Relaxed surfaces of NaSr8Li2Cu2Si4Cl5 (P2/m)

Miller indices refer to the conventional cell with roughly a = 34.6 Å, b = 4.4 Å, c = 7.6 Å, beta = 94.2°. A slab's termination, or an adsorbate's site, needn't be the most stable one. Unless it was free, the lattice is the bulk crystal's, which may come from another functional.

A (100) slab (10 Cl, 4 Cu, 4 Li, 2 Na, 8 Si and 16 Sr atoms), relaxed in r2SCAN+rVV10:
44
Lattice="4.3879 0 0 0 7.6106 0 0 0 48.7769" pbc="T T F"
Na 0 0.843 7.739
Cl 2.194 2.028 8.874
Cl 0 6.132 9.044
Sr 0 3.523 10.821
Sr 2.194 7.249 10.862
Si 0 0.96 12.798
Cu 2.194 2.215 12.775
Si 2.194 4.738 12.807
Cu 0 6.015 12.803
Sr 0 3.477 14.693
Sr 2.194 7.292 14.683
Cl 2.194 2.213 16.685
Cl 0 6.019 16.679
Sr 0 0.944 18.621
Sr 2.194 4.751 18.621
Li 2.194 2.214 20.529
Si 0 3.482 20.532
Li 0 6.019 20.529
Si 2.194 7.287 20.533
Sr 0 0.945 22.436
Sr 2.194 4.75 22.437
Cl 2.194 2.214 24.388
Cl 0 6.019 24.388
Sr 0 3.482 26.34
Sr 2.194 7.288 26.34
Si 0 0.946 28.245
Li 2.194 2.214 28.248
Si 2.194 4.751 28.244
Li 0 6.02 28.247
Sr 0 3.483 30.156
Sr 2.194 7.287 30.156
Cl 2.194 2.215 32.091
Cl 0 6.019 32.098
Sr 0 0.951 34.084
Sr 2.194 4.746 34.094
Cu 2.194 2.213 36.002
Si 0 3.468 35.979
Cu 0 6.023 35.974
Si 2.194 7.3 35.97
Sr 2.194 4.789 37.915
Sr 0 0.905 37.956
Cl 0 5.906 39.733
Cl 2.194 2.399 39.903
Na 0 3.585 41.038
